Relaxed structures: C2/m Nb2Se(001) on Fm-3m ZrC(100)

4 cells of Nb2Se(001) on 9 of ZrC(100), with [110] along [01-3]; the film is strained by +3.9% and +0.0% in the plane and −1.5% along its normal. The learned potential PET-MAD placed the film on the substrate, for up to three pairs of terminations. DFT then relaxed up to 6 Å on each side of the interface, with the rest of the substrate held and the rest of the film rigid, and the same atoms of each slab alone.

The interface (45 C, 64 Nb, 32 Se and 45 Zr atoms), relaxed in r2SCAN+rVV10:
186
Lattice="3.3272 6.6543 0 -13.3087 3.3272 0 0 0 40.96" pbc="T T F"
C -4.992 1.66 6.621
C -1.665 1.66 6.621
C -11.647 4.987 6.621
C -8.319 4.987 6.621
C -4.992 4.987 6.621
C -1.665 4.987 6.621
C 1.662 4.987 6.621
C -8.319 8.315 6.621
C -4.992 8.315 6.621
Zr -9.984 3.326 6.697
Zr -6.657 3.326 6.697
Zr -3.33 3.326 6.697
Zr -0.003 3.326 6.697
Zr -9.984 6.654 6.697
Zr -6.657 6.653 6.697
Zr -3.33 6.654 6.697
Zr -0.003 6.654 6.697
Zr 3.324 6.654 6.697
Zr -4.992 1.665 8.99
Zr -1.665 1.665 8.99
C -9.985 3.325 8.952
C -6.658 3.325 8.952
C -3.33 3.325 8.952
C -0.003 3.325 8.952
Zr -11.647 4.992 8.99
Zr -8.319 4.992 8.99
Zr -4.992 4.992 8.99
Zr -1.665 4.992 8.99
Zr 1.662 4.992 8.99
C -9.985 6.652 8.952
C -6.658 6.652 8.952
C -3.33 6.652 8.952
C -0.003 6.652 8.952
C 3.324 6.652 8.952
Zr -8.319 8.319 8.99
Zr -4.992 8.319 8.99
Zr 0 0 11.31
C -4.991 1.664 11.31
C -1.664 1.664 11.31
Zr -9.982 3.327 11.31
Zr -6.654 3.327 11.31
Zr -3.327 3.327 11.31
Zr 0 3.327 11.31
C -11.645 4.991 11.31
C -8.318 4.991 11.31
C -4.991 4.991 11.31
C -1.664 4.991 11.31
C 1.664 4.991 11.31
Zr -9.982 6.654 11.31
Zr -6.654 6.654 11.31
Zr -3.327 6.654 11.31
Zr 0 6.654 11.31
C -8.318 8.318 11.31
C -4.991 8.318 11.31
Zr -1.681 1.656 13.638
Zr -11.631 5.014 13.63
Zr -8.304 5.006 13.646
Zr -4.999 4.981 13.648
Zr -1.679 4.966 13.631
Zr 1.68 4.993 13.631
C -0.012 6.65 13.648
C -9.971 9.976 13.648
Zr -5.008 1.645 13.657
C -9.968 3.33 13.67
C -6.657 3.313 13.688
C -3.336 3.293 13.691
C 0 3.326 13.692
C -3.341 6.648 13.689
C -9.966 6.693 13.701
C -6.65 6.671 13.709
Zr -8.302 8.332 13.651
Zr -4.992 8.316 13.664
Zr 0.013 0.066 15.875
Zr 0.008 3.322 15.934
Zr -9.948 3.44 15.925
C -1.698 4.921 15.933
C -8.281 5.043 15.94
C -11.579 5.072 15.891
Zr -0.019 6.572 15.875
C -1.638 1.583 16.003
Zr -3.31 3.283 15.969
Zr -6.624 3.352 15.963
C -4.998 4.947 15.955
C 1.636 5.048 16.038
Zr -3.36 6.536 15.961
Zr -6.686 6.631 16.002
Zr -9.996 6.698 15.982
C -4.985 1.562 16.154
C -4.987 8.312 16.185
C -8.317 8.419 16.194
Nb -1.585 7.772 18.309
Nb -4.993 8.398 18.3
Nb -8.339 9.013 18.332
Nb 1.64 6.773 18.382
Se 0.506 1.513 18.604
Se -9.599 4.024 18.638
Se -2.809 2.575 18.701
Se -6.261 3.361 18.696
Se -0.47 5.277 18.933
Se -3.714 6.118 18.874
Se -7.083 6.724 18.945
Se -10.476 7.551 18.965
Nb -0.977 2.774 20.571
Nb -4.357 3.651 20.579
Nb -7.741 4.433 20.576
Nb -11.04 5.223 20.564
Nb 0.086 7.397 20.731
Nb -9.962 9.828 20.735
Nb -3.257 8.221 20.754
Nb -6.619 8.981 20.759
Nb 1.175 4.694 20.922
Nb -2.118 5.578 20.91
Nb -5.413 6.37 20.914
Nb -8.783 7.173 20.937
Nb 0.619 2.239 22.78
Nb -2.701 3.082 22.767
Nb -6.033 3.914 22.776
Nb -9.368 4.735 22.781
Nb -1.581 0.408 22.97
Nb -4.908 1.239 22.97
Nb -8.235 2.071 22.97
Nb -11.562 2.903 22.97
Nb -0.506 5.044 23.204
Nb -3.833 5.876 23.204
Nb -7.16 6.708 23.204
Nb -10.488 7.539 23.204
Se -1.04 2.665 24.743
Se -4.367 3.497 24.743
Se -7.694 4.329 24.743
Se -11.022 5.16 24.743
Se 1.333 5.34 25.148
Se -1.995 6.172 25.148
Se -5.322 7.003 25.148
Se -8.649 7.835 25.148
Nb -3.177 1.081 25.285
Nb -6.505 1.913 25.285
Nb -9.832 2.745 25.285
Nb -13.159 3.577 25.285
Nb 1.549 6.287 27.589
Nb -1.778 7.119 27.589
Nb -5.105 7.951 27.589
Nb -8.432 8.783 27.589
Se 0.364 1.197 27.724
Se -2.963 2.029 27.724
Se -6.29 2.861 27.724
Se -9.617 3.692 27.724
Se -0.59 4.704 28.131
Se -3.917 5.535 28.131
Se -7.245 6.367 28.131
Se -10.572 7.199 28.131
Nb -1.127 2.325 29.666
Nb -4.454 3.156 29.666
Nb -7.781 3.988 29.666
Nb -11.108 4.82 29.666
Nb -0.05 6.962 29.902
Nb -3.377 7.794 29.902
Nb -6.704 8.626 29.902
Nb -10.031 9.457 29.902
Nb 1.08 4.303 30.113
Nb -2.247 5.135 30.113
Nb -5.574 5.967 30.113
Nb -8.901 6.798 30.113
Nb 0.53 1.897 31.94
Nb -2.797 2.729 31.94
Nb -6.124 3.561 31.94
Nb -9.451 4.392 31.94
Nb 1.641 6.655 32.136
Nb -1.687 7.487 32.136
Nb -5.014 8.319 32.136
Nb -8.341 9.15 32.136
Nb -0.609 4.604 32.397
Nb -3.936 5.436 32.397
Nb -7.263 6.268 32.397
Nb -10.59 7.099 32.397
Se -1.122 2.319 33.983
Se -4.449 3.151 33.983
Se -7.776 3.983 33.983
Se -11.103 4.814 33.983
Nb 0.059 7.396 34.149
Nb -3.269 8.228 34.149
Nb -6.596 9.06 34.149
Nb -9.923 9.892 34.149
Se 1.243 5.018 34.381
Se -2.084 5.85 34.381
Se -5.411 6.682 34.381
Se -8.738 7.514 34.381

The strained slab of C2/m Nb2Se(001) alone (64 Nb and 32 Se atoms), relaxed in r2SCAN+rVV10:
96
Lattice="3.3272 6.6543 0 -13.3087 3.3272 0 0 0 30.24" pbc="T T F"
Se 0.482 1.558 7.173
Se -2.845 2.394 7.175
Se -6.172 3.221 7.173
Se -9.5 4.058 7.175
Nb 1.672 6.7 7.428
Nb -1.646 7.529 7.428
Nb -4.982 8.364 7.428
Nb -8.301 9.193 7.428
Se -0.47 5.088 7.559
Se -3.796 5.925 7.56
Se -7.124 6.752 7.559
Se -10.451 7.589 7.56
Nb -0.995 2.819 9.183
Nb -4.324 3.651 9.184
Nb -7.65 4.482 9.183
Nb -10.978 5.315 9.184
Nb 0.086 7.401 9.445
Nb -3.242 8.231 9.443
Nb -6.569 9.064 9.445
Nb -9.896 9.895 9.443
Nb 1.203 4.69 9.593
Nb -2.123 5.522 9.593
Nb -5.451 6.354 9.593
Nb -8.778 7.185 9.593
Nb 0.636 2.262 11.437
Nb -2.691 3.094 11.437
Nb -6.018 3.925 11.437
Nb -9.346 4.758 11.437
Nb -1.565 0.413 11.651
Nb -4.892 1.245 11.651
Nb -8.219 2.077 11.651
Nb -11.546 2.909 11.651
Nb -0.49 5.05 11.886
Nb -3.817 5.881 11.886
Nb -7.144 6.713 11.886
Nb -10.471 7.545 11.886
Se -1.024 2.671 13.425
Se -4.351 3.502 13.425
Se -7.678 4.334 13.425
Se -11.005 5.166 13.425
Se 1.349 5.345 13.83
Se -1.978 6.177 13.83
Se -5.306 7.009 13.83
Se -8.633 7.841 13.83
Nb -3.161 1.087 13.967
Nb -6.488 1.919 13.967
Nb -9.816 2.751 13.967
Nb -13.143 3.582 13.967
Nb 1.566 6.293 16.27
Nb -1.762 7.125 16.27
Nb -5.089 7.957 16.27
Nb -8.416 8.788 16.27
Se 0.381 1.203 16.405
Se -2.947 2.034 16.405
Se -6.274 2.866 16.405
Se -9.601 3.698 16.405
Se -0.574 4.709 16.812
Se -3.901 5.541 16.812
Se -7.228 6.373 16.812
Se -10.556 7.205 16.812
Nb -1.11 2.33 18.347
Nb -4.437 3.162 18.347
Nb -7.765 3.994 18.347
Nb -11.092 4.826 18.347
Nb -0.034 6.968 18.584
Nb -3.361 7.799 18.584
Nb -6.688 8.631 18.584
Nb -10.015 9.463 18.584
Nb 1.097 4.309 18.795
Nb -2.231 5.141 18.795
Nb -5.558 5.972 18.795
Nb -8.885 6.804 18.795
Nb 0.547 1.903 20.622
Nb -2.781 2.734 20.622
Nb -6.108 3.566 20.622
Nb -9.435 4.398 20.622
Nb 1.657 6.66 20.818
Nb -1.67 7.492 20.818
Nb -4.998 8.324 20.818
Nb -8.325 9.156 20.818
Nb -0.592 4.61 21.078
Nb -3.92 5.441 21.078
Nb -7.247 6.273 21.078
Nb -10.574 7.105 21.078
Se -1.105 2.325 22.665
Se -4.433 3.156 22.665
Se -7.76 3.988 22.665
Se -11.087 4.82 22.665
Nb 0.075 7.402 22.83
Nb -3.252 8.234 22.83
Nb -6.579 9.066 22.83
Nb -9.907 9.897 22.83
Se 1.259 5.024 23.062
Se -2.068 5.856 23.062
Se -5.395 6.687 23.062
Se -8.722 7.519 23.062
